Relaxed structures from a DFT study of Li in place of Zn at the 180° domain wall on (11-20) in wurtzite ZnO

They can include metastable forms and reference structures, such as a clean host or a free molecule. Learned potentials proposed many of the starting structures, and made any amorphous part.

The defect with the wall at one place (LiO120Zn119, charge -1), relaxed in r2SCAN+rVV10:
240
Lattice="10.3901 0 0 0 11.1751 0 -0.0021 2.7935 24.3539" pbc="T T T"
O 2.791 3.075 0.857
Zn 4.821 3.094 0.86
O 7.984 3.074 0.853
Zn 10.014 3.094 0.858
O 0.192 4.94 0.857
Zn 2.222 4.92 0.861
O 5.388 4.941 0.856
Zn 7.418 4.921 0.859
O 2.791 8.663 0.857
Zn 4.821 8.682 0.86
O 7.984 8.662 0.854
Zn 10.014 8.682 0.859
O 0.191 10.529 0.854
Zn 2.221 10.508 0.861
O 5.389 10.528 0.855
Zn 7.419 10.509 0.858
O 2.806 0.282 2.462
Zn 4.779 0.287 2.452
O 8.001 0.282 2.461
Zn 9.973 0.287 2.451
O 0.208 2.147 2.462
Zn 2.18 2.141 2.453
O 5.404 2.146 2.463
Zn 7.377 2.142 2.452
O 2.806 5.87 2.462
Zn 4.779 5.874 2.453
O 8.001 5.869 2.462
Zn 9.973 5.875 2.454
O 0.208 7.735 2.461
Zn 2.181 7.729 2.453
O 5.404 7.734 2.462
Zn 7.376 7.729 2.453
O 2.802 3.072 4.071
Zn 4.773 3.082 4.074
O 7.997 3.072 4.072
Zn 9.968 3.083 4.074
O 0.204 4.944 4.072
Zn 2.175 4.933 4.073
O 5.4 4.943 4.072
Zn 7.371 4.934 4.074
O 2.802 8.66 4.071
Zn 4.773 8.67 4.073
O 7.997 8.66 4.071
Zn 9.968 8.671 4.072
O 0.204 10.532 4.071
Zn 2.175 10.521 4.072
O 5.399 10.531 4.071
Zn 7.37 10.522 4.073
O 0.208 2.148 5.683
Zn 2.181 2.142 5.692
O 5.404 2.147 5.682
Zn 7.377 2.143 5.695
O 2.807 5.87 5.68
Zn 4.78 5.874 5.694
O 8.001 5.869 5.683
Zn 9.974 5.875 5.694
O 0.209 7.735 5.68
Zn 2.181 7.729 5.692
O 5.405 7.734 5.681
Zn 7.377 7.73 5.694
O 2.807 11.458 5.68
Zn 4.779 11.462 5.693
O 8.001 11.458 5.682
Zn 9.973 11.463 5.692
O 2.792 3.077 7.285
Zn 4.821 3.095 7.287
O 7.985 3.076 7.29
Zn 10.016 3.094 7.29
O 0.192 4.941 7.288
Zn 2.221 4.922 7.284
O 5.39 4.94 7.288
Zn 7.421 4.923 7.291
O 2.792 8.664 7.284
Zn 4.822 8.681 7.286
O 7.984 8.664 7.289
Zn 10.015 8.682 7.285
O 0.192 10.528 7.286
Zn 2.222 10.509 7.284
O 5.389 10.528 7.287
Zn 7.419 10.511 7.288
Zn 2.826 2.131 9.015
O 4.855 2.144 8.998
Zn 8.025 2.132 9.022
O 10.052 2.146 9.002
Zn 0.231 5.884 9.024
O 2.26 5.87 8.993
Zn 5.426 5.885 9.02
O 7.453 5.87 9.004
Zn 2.827 7.716 9.014
O 4.856 7.731 8.997
Zn 8.026 7.716 9.02
O 10.052 7.732 8.994
Zn 0.231 11.475 9.017
O 2.26 11.459 8.995
Zn 5.426 11.474 9.017
O 7.454 11.46 9
Zn 0.253 3.082 10.622
O 2.228 3.076 10.599
Zn 5.456 3.079 10.611
O 7.427 3.077 10.609
Zn 2.852 4.937 10.61
O 4.825 4.934 10.601
Zn 8.055 4.941 10.624
O 10.023 4.94 10.605
Zn 0.259 8.662 10.611
O 2.232 8.666 10.597
Zn 5.454 8.662 10.611
O 7.425 8.666 10.605
Zn 2.858 10.523 10.606
O 4.831 10.523 10.603
Zn 8.055 10.524 10.612
O 10.025 10.524 10.6
Zn 2.847 2.145 12.227
O 4.821 2.142 12.212
Zn 8.051 2.148 12.24
O 10.02 2.136 12.22
O 2.218 5.87 12.202
Zn 5.438 5.865 12.237
O 7.406 5.867 12.222
Zn 2.841 7.725 12.228
O 4.815 7.731 12.212
Zn 8.044 7.723 12.234
O 10.011 7.733 12.203
Zn 0.255 11.454 12.233
O 2.228 11.455 12.209
Zn 5.452 11.458 12.228
O 7.422 11.456 12.218
Zn 0.239 5.86 12.272
O 2.213 3.065 13.824
Zn 5.431 3.085 13.835
O 7.4 3.079 13.832
O 4.782 4.931 13.822
O 10.003 4.931 13.832
O 2.213 8.669 13.82
Zn 5.431 8.653 13.842
O 7.4 8.657 13.832
Zn 2.839 10.52 13.833
O 4.814 10.524 13.827
Zn 8.044 10.51 13.836
O 10.013 10.51 13.823
Zn 0.232 3.111 13.851
Zn 8.072 4.949 13.858
Zn 2.789 4.953 13.86
Zn 0.232 8.62 13.862
Zn 2.83 2.147 15.442
O 4.806 2.139 15.442
Zn 8.035 2.146 15.442
O 10.004 2.121 15.442
Li 0.235 5.862 15.442
O 2.194 5.867 15.441
Zn 5.393 5.866 15.443
O 7.357 5.867 15.442
Zn 2.786 7.696 15.442
O 4.78 7.735 15.442
Zn 8.07 7.701 15.442
O 10 7.719 15.441
Zn 0.239 11.44 15.442
O 2.215 11.454 15.442
Zn 5.438 11.456 15.442
O 7.41 11.453 15.442
Zn 0.23 3.11 17.033
Zn 5.43 3.084 17.049
Zn 8.071 4.949 17.025
Zn 2.787 4.952 17.022
Zn 0.231 8.62 17.021
Zn 5.43 8.653 17.041
Zn 8.043 10.51 17.047
O 2.211 3.064 17.061
O 7.399 3.079 17.052
O 4.78 4.93 17.062
O 10.001 4.931 17.053
O 2.212 8.668 17.063
O 7.399 8.657 17.052
Zn 2.838 10.519 17.051
O 4.813 10.523 17.057
O 10.012 10.51 17.061
Zn 8.048 2.148 18.647
Zn 0.235 5.858 18.614
Zn 5.434 5.862 18.65
Zn 2.843 2.146 18.66
O 2.215 5.869 18.681
O 7.402 5.867 18.662
Zn 2.836 7.726 18.657
O 4.812 7.729 18.671
Zn 8.04 7.724 18.652
O 10.008 7.731 18.68
Zn 0.251 11.452 18.654
O 2.225 11.455 18.674
Zn 5.448 11.455 18.659
O 7.42 11.456 18.665
O 4.818 13.315 18.672
O 10.017 13.311 18.664
Zn 0.253 3.082 20.256
O 2.227 3.072 20.288
Zn 5.455 3.078 20.267
O 7.426 3.073 20.278
Zn 2.85 4.936 20.267
O 4.823 4.936 20.286
Zn 8.054 4.939 20.253
O 10.022 4.943 20.282
Zn 0.258 8.661 20.267
O 2.231 8.662 20.289
Zn 5.452 8.661 20.266
O 7.423 8.662 20.281
Zn 2.857 10.521 20.272
O 4.83 10.525 20.285
Zn 8.054 10.522 20.265
O 10.024 10.526 20.286
Zn 0.261 5.872 21.882
O 2.234 5.869 21.898
Zn 5.458 5.87 21.887
O 7.43 5.868 21.888
Zn 2.859 7.727 21.892
O 4.832 7.73 21.895
Zn 8.055 7.728 21.886
O 10.026 7.732 21.898
Zn 0.263 11.462 21.888
O 2.236 11.457 21.896
Zn 5.459 11.459 21.89
O 7.431 11.458 21.891
Zn 2.86 13.317 21.89
O 4.833 13.318 21.894
Zn 8.057 13.319 21.884
O 10.028 13.321 21.89
Zn 0.231 3.094 23.479
O 2.26 3.075 23.501
Zn 5.426 3.093 23.482
O 7.454 3.075 23.496
Zn 2.828 4.922 23.484
O 4.857 4.939 23.5
Zn 8.025 4.923 23.477
O 10.052 4.94 23.498
Zn 0.23 8.68 23.484
O 2.259 8.663 23.502
Zn 5.426 8.679 23.482
O 7.454 8.663 23.498
Zn 2.828 10.509 23.484
O 4.857 10.526 23.5
Zn 8.024 10.509 23.48
O 10.052 10.528 23.5

The defect with the wall at one place (LiO120Zn119, charge -1), relaxed in r2SCAN+rVV10:
240
Lattice="10.3901 0 0 0 11.1751 0 -0.0021 2.7935 24.3539" pbc="T T T"
O 2.769 3.078 0.861
Zn 4.798 3.092 0.878
O 7.963 3.078 0.856
Zn 9.992 3.093 0.878
O 0.171 4.94 0.863
Zn 2.199 4.925 0.883
O 5.368 4.938 0.859
Zn 7.397 4.925 0.876
O 2.771 8.664 0.865
Zn 4.798 8.678 0.881
O 7.963 8.664 0.855
Zn 9.992 8.678 0.885
O 0.171 10.526 0.855
Zn 2.198 10.509 0.881
O 5.367 10.525 0.858
Zn 7.396 10.51 0.875
O 2.798 0.284 2.466
O 7.991 0.285 2.459
O 0.198 2.143 2.461
Zn 2.169 2.142 2.473
O 5.393 2.142 2.463
Zn 7.365 2.142 2.467
O 2.796 5.871 2.469
Zn 4.768 5.872 2.472
O 7.996 5.87 2.461
Zn 9.97 5.876 2.482
O 0.2 7.734 2.466
Zn 2.169 7.734 2.485
O 5.399 7.728 2.462
Zn 7.373 7.731 2.473
Zn 4.769 11.456 2.473
Zn 9.964 11.455 2.473
O 2.8 3.075 4.079
Zn 4.771 3.077 4.089
O 7.995 3.074 4.07
Zn 9.968 3.073 4.093
O 0.203 4.931 4.081
Zn 2.172 4.941 4.1
O 5.402 4.935 4.072
Zn 7.376 4.939 4.088
O 2.818 8.66 4.083
Zn 4.786 8.659 4.098
O 8.005 8.663 4.065
Zn 9.984 8.654 4.134
O 0.211 10.527 4.065
Zn 2.179 10.517 4.095
O 5.408 10.525 4.073
Zn 7.383 10.519 4.09
O 0.209 2.129 5.683
Zn 2.179 2.128 5.697
O 5.408 2.143 5.688
Zn 7.384 2.139 5.694
O 2.823 5.873 5.693
Zn 4.792 5.879 5.696
O 8.01 5.859 5.685
Zn 9.991 5.905 5.711
O 0.221 7.726 5.692
Zn 2.15 7.742 5.718
O 5.441 7.725 5.683
Zn 7.434 7.747 5.723
Zn 4.791 11.447 5.703
Zn 9.99 11.414 5.723
O 2.823 11.45 5.693
O 8.01 11.463 5.681
O 2.812 3.072 7.302
Zn 4.784 3.074 7.303
O 8.008 3.073 7.302
Zn 9.984 3.06 7.303
O 0.218 4.916 7.302
Zn 2.187 4.94 7.303
O 5.416 4.932 7.302
Zn 7.393 4.941 7.303
O 2.865 8.661 7.302
Zn 4.827 8.66 7.303
O 8.028 8.662 7.303
Li 9.989 8.656 7.304
O 0.223 10.513 7.303
Zn 2.153 10.494 7.303
O 5.442 10.529 7.302
Zn 7.435 10.49 7.303
O 0.211 2.129 8.921
Zn 2.18 2.128 8.907
O 5.41 2.142 8.917
Zn 7.385 2.138 8.911
O 2.824 5.873 8.912
Zn 4.793 5.879 8.909
O 8.012 5.86 8.92
Zn 9.993 5.905 8.893
O 0.222 7.725 8.914
Zn 2.151 7.742 8.886
O 5.442 7.725 8.923
Zn 7.435 7.747 8.883
O 2.824 11.45 8.912
Zn 4.793 11.447 8.902
Zn 9.991 11.413 8.882
O 8.011 11.462 8.924
O 2.803 3.075 10.525
Zn 4.775 3.075 10.519
O 7.997 3.075 10.534
Zn 9.972 3.071 10.514
O 0.205 4.93 10.524
Zn 2.175 4.942 10.507
O 5.405 4.934 10.532
Zn 7.38 4.941 10.519
O 2.82 8.66 10.522
Zn 4.789 8.657 10.51
O 8.007 8.664 10.541
Zn 9.987 8.651 10.476
O 0.214 10.526 10.54
Zn 2.182 10.518 10.512
O 5.41 10.524 10.532
Zn 7.386 10.521 10.518
O 0.198 2.146 12.146
Zn 2.169 2.141 12.125
O 5.393 2.144 12.144
Zn 7.365 2.141 12.132
O 2.797 5.867 12.138
Zn 4.768 5.872 12.127
O 7.995 5.867 12.147
Zn 9.97 5.876 12.117
O 0.2 7.737 12.142
Zn 2.169 7.733 12.114
O 5.399 7.731 12.146
Zn 7.372 7.73 12.127
O 2.799 11.456 12.141
Zn 4.769 11.456 12.126
O 7.991 11.457 12.149
Zn 9.964 11.456 12.127
Zn 4.763 3.078 13.75
Zn 9.959 3.08 13.748
Zn 2.165 4.938 13.744
Zn 7.363 4.937 13.75
O 2.793 8.663 13.748
Zn 4.764 8.664 13.747
Zn 9.961 8.666 13.742
Zn 2.167 10.522 13.746
O 2.791 3.077 13.751
O 7.986 3.077 13.756
O 0.194 4.94 13.75
O 5.39 4.937 13.753
O 7.988 8.664 13.758
O 0.196 10.527 13.758
O 5.39 10.524 13.755
Zn 7.363 10.522 13.751
Zn 2.198 2.129 15.34
Zn 7.393 2.129 15.344
Zn 4.795 5.887 15.341
Zn 9.991 5.888 15.339
Zn 2.197 7.717 15.337
Zn 7.394 7.717 15.344
Zn 4.796 11.473 15.342
Zn 9.991 11.474 15.344
O 0.17 2.147 15.359
O 5.364 2.145 15.36
O 2.767 5.87 15.356
O 7.962 5.87 15.361
O 0.17 7.734 15.358
O 5.364 7.733 15.36
O 2.768 11.457 15.357
O 7.962 11.458 15.362
Zn 0.209 3.095 17.074
O 2.239 3.075 17.068
Zn 5.402 3.094 17.074
O 7.432 3.076 17.071
Zn 2.804 4.923 17.072
O 4.834 4.941 17.069
Zn 8.002 4.922 17.074
O 10.032 4.941 17.068
Zn 0.209 8.681 17.073
O 2.239 8.662 17.067
Zn 5.402 8.682 17.074
O 7.432 8.663 17.072
Zn 2.805 10.51 17.073
O 4.835 10.528 17.07
Zn 8.001 10.508 17.075
O 10.031 10.528 17.071
Zn 2.847 2.142 18.667
O 4.819 2.146 18.676
Zn 8.042 2.141 18.667
O 10.015 2.147 18.676
Zn 0.249 5.875 18.666
O 2.222 5.869 18.675
Zn 5.444 5.874 18.666
O 7.417 5.87 18.676
Zn 2.846 7.73 18.666
O 4.819 7.734 18.677
Zn 8.042 7.729 18.668
O 10.015 7.735 18.676
Zn 0.25 11.462 18.668
O 2.222 11.457 18.676
Zn 5.444 11.461 18.667
O 7.416 11.457 18.677
Zn 0.255 3.083 20.287
O 2.226 3.072 20.286
Zn 5.449 3.082 20.288
O 7.421 3.072 20.285
Zn 2.852 4.934 20.287
O 4.823 4.944 20.285
Zn 8.047 4.934 20.287
O 10.018 4.945 20.285
Zn 0.255 8.671 20.288
O 2.226 8.66 20.286
Zn 5.449 8.67 20.288
O 7.42 8.66 20.286
Zn 2.852 10.522 20.289
O 4.823 10.531 20.286
Zn 8.047 10.521 20.288
O 10.018 10.532 20.287
Zn 0.248 5.875 21.907
O 2.221 5.87 21.896
Zn 5.443 5.874 21.907
O 7.415 5.87 21.894
Zn 2.845 7.73 21.909
O 4.817 7.734 21.896
Zn 8.041 7.729 21.907
O 10.014 7.735 21.897
Zn 0.248 11.462 21.91
O 2.221 11.457 21.898
Zn 5.442 11.461 21.909
O 7.415 11.457 21.895
Zn 2.845 13.317 21.909
O 4.818 13.321 21.895
Zn 8.041 13.316 21.907
O 10.013 13.322 21.895
Zn 0.207 3.094 23.5
O 2.237 3.076 23.504
Zn 5.4 3.094 23.501
O 7.43 3.076 23.5
Zn 2.803 4.923 23.502
O 4.833 4.94 23.502
Zn 8 4.922 23.499
O 10.029 4.941 23.501
Zn 0.206 8.681 23.505
O 2.236 8.663 23.505
Zn 5.4 8.682 23.501
O 7.43 8.664 23.5
Zn 2.801 10.51 23.506
O 4.832 10.527 23.503
Zn 8 10.509 23.499
O 10.03 10.528 23.503

The defect with the wall at one place (LiO120Zn119, charge -1), relaxed in r2SCAN+rVV10:
240
Lattice="10.3901 0 0 0 11.1751 0 -0.0021 2.7935 24.3539" pbc="T T T"
O 2.78 3.074 0.854
Zn 4.809 3.095 0.865
O 7.974 3.073 0.854
Zn 10.003 3.095 0.864
O 0.181 4.942 0.854
Zn 2.211 4.919 0.865
O 5.378 4.941 0.854
Zn 7.407 4.92 0.865
O 2.78 8.661 0.855
Zn 4.81 8.682 0.866
O 7.974 8.66 0.855
Zn 10.003 8.683 0.866
O 0.181 10.529 0.855
Zn 2.21 10.507 0.866
O 5.378 10.528 0.855
Zn 7.407 10.508 0.866
Zn 4.769 0.286 2.459
Zn 9.964 0.287 2.46
O 0.199 2.147 2.459
Zn 2.171 2.14 2.457
O 5.394 2.146 2.461
Zn 7.367 2.14 2.459
O 2.797 5.869 2.46
Zn 4.769 5.874 2.458
O 7.991 5.869 2.462
Zn 9.964 5.875 2.458
O 0.198 7.735 2.463
Zn 2.171 7.728 2.458
O 5.394 7.733 2.462
Zn 7.367 7.729 2.46
O 2.797 11.456 2.46
O 7.991 11.456 2.463
O 2.795 3.072 4.068
Zn 4.766 3.081 4.079
O 7.989 3.072 4.071
Zn 9.96 3.083 4.077
O 0.196 4.944 4.069
Zn 2.167 4.933 4.077
O 5.392 4.942 4.07
Zn 7.363 4.933 4.08
O 2.795 8.659 4.069
Zn 4.766 8.669 4.08
O 7.989 8.659 4.072
Zn 9.96 8.671 4.082
O 0.196 10.531 4.071
Zn 2.167 10.52 4.078
O 5.393 10.53 4.07
Zn 7.364 10.521 4.083
O 0.203 2.145 5.676
Zn 2.175 2.139 5.695
O 5.4 2.144 5.68
Zn 7.372 2.141 5.701
O 2.802 5.87 5.677
Zn 4.774 5.873 5.698
O 7.995 5.87 5.683
Zn 9.968 5.875 5.698
O 0.201 7.734 5.685
Zn 2.172 7.729 5.696
O 5.4 7.732 5.681
Zn 7.373 7.731 5.704
O 2.802 11.456 5.677
Zn 4.774 11.46 5.699
O 7.995 11.455 5.687
Zn 9.969 11.46 5.705
O 2.788 3.076 7.281
Zn 4.817 3.09 7.291
O 7.981 3.076 7.289
Zn 10.016 3.088 7.291
O 0.19 4.936 7.283
Zn 2.219 4.92 7.286
O 5.386 4.937 7.287
Zn 7.417 4.921 7.294
O 2.786 8.664 7.282
Zn 4.815 8.681 7.289
O 7.982 8.664 7.294
Zn 10.015 8.683 7.303
O 0.189 10.527 7.289
Zn 2.213 10.511 7.289
O 5.384 10.524 7.287
Zn 7.416 10.512 7.304
Zn 2.812 2.128 9.017
O 4.843 2.141 8.998
Zn 8.024 2.12 9.024
O 10.047 2.136 8.988
Zn 0.227 5.877 9.021
O 2.257 5.87 8.993
Zn 5.421 5.884 9.018
O 7.448 5.871 9.004
Zn 2.815 7.721 9.015
O 4.846 7.726 8.997
Zn 8.024 7.72 9.03
O 10.048 7.72 9.004
O 2.257 11.458 8.99
Zn 5.406 11.466 9.027
O 7.428 11.458 9.011
Zn 0.222 11.455 9.058
Zn 0.242 3.032 10.634
O 2.222 3.083 10.597
Zn 5.444 3.066 10.612
O 7.412 3.07 10.607
Zn 2.849 4.93 10.602
O 4.824 4.933 10.603
Zn 8.053 4.92 10.606
O 10.022 4.919 10.598
Zn 0.241 8.697 10.62
O 2.22 8.654 10.601
Zn 5.442 8.673 10.604
O 7.41 8.668 10.608
Zn 2.8 10.538 10.636
O 4.792 10.515 10.6
Zn 8.083 10.534 10.626
O 10.012 10.516 10.604
Zn 2.798 2.105 12.217
O 4.791 2.147 12.214
Zn 8.081 2.11 12.218
O 10.01 2.13 12.215
Zn 0.25 5.854 12.217
O 2.224 5.864 12.214
Zn 5.45 5.869 12.218
O 7.42 5.864 12.214
Zn 2.841 7.731 12.217
O 4.816 7.726 12.214
Zn 8.046 7.731 12.218
O 10.014 7.709 12.215
Li 0.244 11.449 12.216
O 2.202 11.454 12.216
Zn 5.408 11.455 12.219
O 7.369 11.453 12.216
Zn 0.238 3.031 13.795
O 2.219 3.08 13.836
Zn 5.437 3.065 13.815
O 7.406 3.068 13.824
Zn 2.845 4.931 13.823
O 4.82 4.935 13.829
Zn 8.05 4.921 13.82
O 10.019 4.922 13.834
Zn 0.237 8.698 13.806
O 2.218 8.652 13.832
Zn 5.437 8.671 13.822
O 7.406 8.665 13.825
Zn 2.795 10.54 13.796
O 4.788 10.517 13.835
Zn 8.078 10.534 13.801
O 10.008 10.518 13.826
Zn 2.841 2.138 15.431
O 4.816 2.141 15.444
Zn 8.043 2.136 15.425
Zn 0.255 5.864 15.427
O 2.229 5.867 15.446
Zn 5.452 5.867 15.432
O 7.424 5.868 15.438
Zn 2.847 7.733 15.432
O 4.822 7.727 15.444
Zn 8.052 7.735 15.421
O 10.021 7.723 15.436
Zn 0.239 11.444 15.388
Zn 5.438 11.449 15.424
O 7.406 11.453 15.435
O 10.012 2.143 15.453
O 2.219 11.456 15.453
Zn 0.258 3.072 17.042
Zn 5.452 3.071 17.042
Zn 2.857 4.935 17.046
Zn 8.054 4.936 17.04
Zn 0.253 8.668 17.031
Zn 5.454 8.663 17.042
Zn 2.849 10.525 17.043
Zn 8.054 10.528 17.03
O 2.232 3.075 17.062
O 7.424 3.075 17.054
O 4.83 4.936 17.057
O 10.025 4.937 17.058
O 2.228 8.66 17.06
O 7.426 8.661 17.051
O 4.824 10.522 17.059
O 10.023 10.529 17.055
Zn 2.859 2.141 18.662
O 4.833 2.144 18.67
Zn 8.056 2.142 18.655
O 10.027 2.146 18.673
Zn 0.263 5.872 18.658
O 2.237 5.868 18.671
Zn 5.459 5.869 18.659
O 7.432 5.868 18.666
Zn 2.86 7.731 18.66
O 4.833 7.731 18.669
Zn 8.057 7.733 18.654
O 10.029 7.735 18.665
Zn 0.261 11.457 18.652
O 2.235 11.455 18.674
Zn 5.458 11.455 18.657
O 7.43 11.454 18.664
Zn 0.267 3.079 20.273
O 2.239 3.073 20.285
Zn 5.462 3.077 20.272
O 7.434 3.072 20.281
Zn 2.865 4.934 20.273
O 4.837 4.94 20.282
Zn 8.06 4.935 20.269
O 10.032 4.942 20.282
Zn 0.266 8.668 20.268
O 2.239 8.66 20.284
Zn 5.462 8.666 20.271
O 7.434 8.66 20.28
Zn 2.864 10.522 20.274
O 4.836 10.528 20.283
Zn 8.06 10.523 20.267
O 10.031 10.53 20.282
Zn 0.264 5.874 21.894
O 2.236 5.869 21.893
Zn 5.46 5.873 21.894
O 7.432 5.869 21.89
Zn 2.861 7.728 21.895
O 4.834 7.732 21.892
Zn 8.057 7.729 21.892
O 10.029 7.734 21.89
Zn 0.263 11.461 21.894
O 2.236 11.456 21.894
Zn 5.46 11.46 21.894
O 7.432 11.455 21.89
Zn 2.862 13.315 21.896
O 4.834 13.32 21.892
Zn 8.056 13.315 21.893
O 10.028 13.321 21.893
Zn 0.223 3.095 23.488
O 2.253 3.073 23.499
Zn 5.42 3.094 23.487
O 7.449 3.073 23.498
Zn 2.822 4.919 23.487
O 4.852 4.94 23.498
Zn 8.016 4.92 23.486
O 10.046 4.942 23.498
Zn 0.223 8.683 23.486
O 2.253 8.661 23.498
Zn 5.42 8.682 23.486
O 7.449 8.661 23.498
Zn 2.822 10.507 23.488
O 4.852 10.528 23.499
Zn 8.017 10.508 23.486
O 10.046 10.529 23.499

The defect with the wall at one place (LiO120Zn119, charge -1), relaxed in r2SCAN+rVV10:
240
Lattice="10.3901 0 0 0 11.1751 0 -0.0021 2.7935 24.3539" pbc="T T T"
O 2.775 3.073 0.853
Zn 4.805 3.095 0.866
O 7.969 3.072 0.854
Zn 9.999 3.096 0.864
O 0.176 4.943 0.853
Zn 2.206 4.919 0.865
O 5.373 4.942 0.854
Zn 7.402 4.919 0.865
O 2.776 8.66 0.855
Zn 4.805 8.683 0.866
O 7.969 8.659 0.854
Zn 9.999 8.683 0.866
O 0.177 10.53 0.855
Zn 2.206 10.506 0.866
O 5.373 10.529 0.855
Zn 7.403 10.506 0.866
Zn 4.763 0.286 2.458
Zn 9.957 0.287 2.458
O 0.192 2.147 2.459
Zn 2.165 2.14 2.456
O 5.388 2.146 2.461
Zn 7.36 2.14 2.458
O 2.79 5.868 2.46
Zn 4.763 5.874 2.457
O 7.985 5.868 2.462
Zn 9.957 5.876 2.456
O 0.192 7.735 2.462
Zn 2.165 7.728 2.457
O 5.388 7.733 2.462
Zn 7.36 7.728 2.458
O 2.79 11.456 2.46
O 7.985 11.455 2.462
O 2.786 3.073 4.068
Zn 4.758 3.079 4.081
O 7.98 3.073 4.072
Zn 9.952 3.081 4.079
O 0.188 4.943 4.069
Zn 2.16 4.934 4.079
O 5.384 4.941 4.07
Zn 7.355 4.935 4.082
O 2.787 8.66 4.069
Zn 4.759 8.667 4.082
O 7.981 8.66 4.072
Zn 9.953 8.669 4.083
O 0.188 10.531 4.071
Zn 2.16 10.522 4.08
O 5.384 10.529 4.071
Zn 7.356 10.523 4.084
O 0.189 2.148 5.679
Zn 2.161 2.139 5.689
O 5.386 2.147 5.683
Zn 7.359 2.141 5.695
O 2.789 5.867 5.681
Zn 4.76 5.872 5.691
O 7.982 5.867 5.685
Zn 9.955 5.875 5.691
O 0.189 7.736 5.686
Zn 2.161 7.729 5.69
O 5.387 7.734 5.684
Zn 7.359 7.731 5.696
O 2.791 11.454 5.68
Zn 4.763 11.459 5.695
O 7.981 11.453 5.687
Zn 9.953 11.461 5.696
O 2.797 3.078 7.287
Zn 4.769 3.076 7.314
O 7.985 3.077 7.298
Zn 9.958 3.075 7.313
O 0.196 4.936 7.29
Zn 2.167 4.934 7.309
O 5.395 4.937 7.293
Zn 7.367 4.938 7.318
O 2.798 8.662 7.289
Zn 4.77 8.667 7.315
O 7.991 8.662 7.298
Zn 9.965 8.668 7.324
O 0.196 10.526 7.29
Zn 2.165 10.521 7.309
O 5.395 10.524 7.296
Zn 7.371 10.527 7.329
O 0.185 2.14 8.888
Zn 2.208 2.128 8.897
O 5.372 2.138 8.9
Zn 7.407 2.12 8.911
O 2.785 5.87 8.894
Zn 4.814 5.886 8.901
O 7.978 5.871 8.908
Zn 10.013 5.88 8.908
O 0.187 7.724 8.905
Zn 2.211 7.716 8.901
O 5.383 7.73 8.902
Zn 7.416 7.721 8.915
O 2.774 11.457 8.892
Zn 4.8 11.465 8.91
O 7.976 11.458 8.91
Zn 10.028 11.457 8.938
O 2.252 3.08 10.603
Zn 5.404 3.079 10.635
O 7.426 3.071 10.621
Zn 2.815 4.918 10.622
O 4.846 4.934 10.61
Zn 8.025 4.903 10.63
O 10.049 4.912 10.603
Zn 0.226 8.711 10.639
O 2.26 8.658 10.605
Zn 5.41 8.691 10.629
O 7.433 8.674 10.621
Zn 2.755 10.537 10.647
O 4.811 10.518 10.613
O 10.055 10.524 10.617
Zn 0.214 3.039 10.65
Zn 8.077 10.515 10.664
Zn 2.802 2.106 12.213
O 4.794 2.143 12.221
Zn 8.085 2.111 12.211
O 10.014 2.124 12.218
Zn 0.254 5.852 12.208
O 2.229 5.869 12.216
Zn 5.456 5.868 12.21
O 7.427 5.867 12.217
Zn 2.849 7.733 12.211
O 4.824 7.722 12.218
Zn 8.054 7.731 12.211
O 10.023 7.707 12.211
Li 0.253 11.453 12.213
O 2.204 11.459 12.222
Zn 5.414 11.454 12.213
O 7.376 11.455 12.222
Zn 0.245 3.033 13.796
O 2.225 3.081 13.836
Zn 5.445 3.067 13.819
O 7.413 3.068 13.825
Zn 2.853 4.931 13.825
O 4.827 4.936 13.828
Zn 8.057 4.92 13.823
O 10.026 4.923 13.831
Zn 0.246 8.697 13.806
O 2.226 8.65 13.831
Zn 5.447 8.672 13.825
O 7.415 8.663 13.825
Zn 2.804 10.537 13.797
O 4.796 10.517 13.836
Zn 8.085 10.532 13.807
O 10.014 10.516 13.826
Zn 2.846 2.139 15.431
O 4.822 2.142 15.445
Zn 8.049 2.136 15.426
Zn 0.261 5.863 15.425
O 2.235 5.867 15.446
Zn 5.457 5.867 15.431
O 7.429 5.868 15.438
Zn 2.853 7.734 15.432
O 4.828 7.727 15.444
Zn 8.058 7.735 15.421
O 10.027 7.722 15.435
Zn 0.245 11.444 15.388
Zn 5.442 11.449 15.425
O 7.411 11.454 15.438
O 10.018 2.142 15.452
O 2.225 11.456 15.453
Zn 0.262 3.071 17.042
Zn 5.457 3.071 17.043
Zn 2.861 4.935 17.047
Zn 8.058 4.936 17.041
Zn 0.257 8.667 17.031
Zn 5.459 8.663 17.043
Zn 2.853 10.524 17.043
Zn 8.058 10.527 17.032
O 2.236 3.075 17.062
O 7.428 3.075 17.055
O 4.835 4.936 17.056
O 10.029 4.937 17.057
O 2.232 8.66 17.059
O 7.431 8.661 17.051
O 4.828 10.522 17.06
O 10.028 10.528 17.055
Zn 2.862 2.141 18.662
O 4.836 2.144 18.671
Zn 8.058 2.142 18.657
O 10.03 2.146 18.673
Zn 0.266 5.872 18.657
O 2.239 5.867 18.671
Zn 5.462 5.869 18.659
O 7.434 5.868 18.666
Zn 2.862 7.731 18.66
O 4.836 7.731 18.669
Zn 8.06 7.732 18.655
O 10.032 7.734 18.665
Zn 0.264 11.457 18.652
O 2.238 11.454 18.674
Zn 5.461 11.455 18.658
O 7.433 11.454 18.665
Zn 0.268 3.08 20.273
O 2.24 3.072 20.285
Zn 5.464 3.077 20.272
O 7.435 3.072 20.281
Zn 2.866 4.934 20.273
O 4.838 4.94 20.282
Zn 8.061 4.934 20.27
O 10.033 4.942 20.282
Zn 0.268 8.668 20.268
O 2.24 8.659 20.284
Zn 5.463 8.666 20.271
O 7.435 8.659 20.28
Zn 2.865 10.522 20.274
O 4.838 10.528 20.284
Zn 8.061 10.523 20.268
O 10.033 10.53 20.282
Zn 0.263 5.875 21.894
O 2.236 5.868 21.892
Zn 5.459 5.873 21.895
O 7.432 5.868 21.89
Zn 2.861 7.727 21.896
O 4.834 7.733 21.892
Zn 8.056 7.728 21.893
O 10.029 7.734 21.889
Zn 0.263 11.461 21.894
O 2.236 11.456 21.894
Zn 5.459 11.46 21.895
O 7.431 11.455 21.89
Zn 2.861 13.315 21.897
O 4.834 13.32 21.892
Zn 8.056 13.315 21.894
O 10.028 13.321 21.893
Zn 0.222 3.096 23.488
O 2.251 3.073 23.5
Zn 5.417 3.095 23.488
O 7.447 3.072 23.499
Zn 2.82 4.918 23.487
O 4.849 4.941 23.499
Zn 8.014 4.919 23.486
O 10.044 4.942 23.498
Zn 0.222 8.683 23.485
O 2.251 8.66 23.499
Zn 5.418 8.682 23.486
O 7.447 8.659 23.498
Zn 2.82 10.506 23.488
O 4.849 10.529 23.499
Zn 8.015 10.506 23.486
O 10.044 10.53 23.499
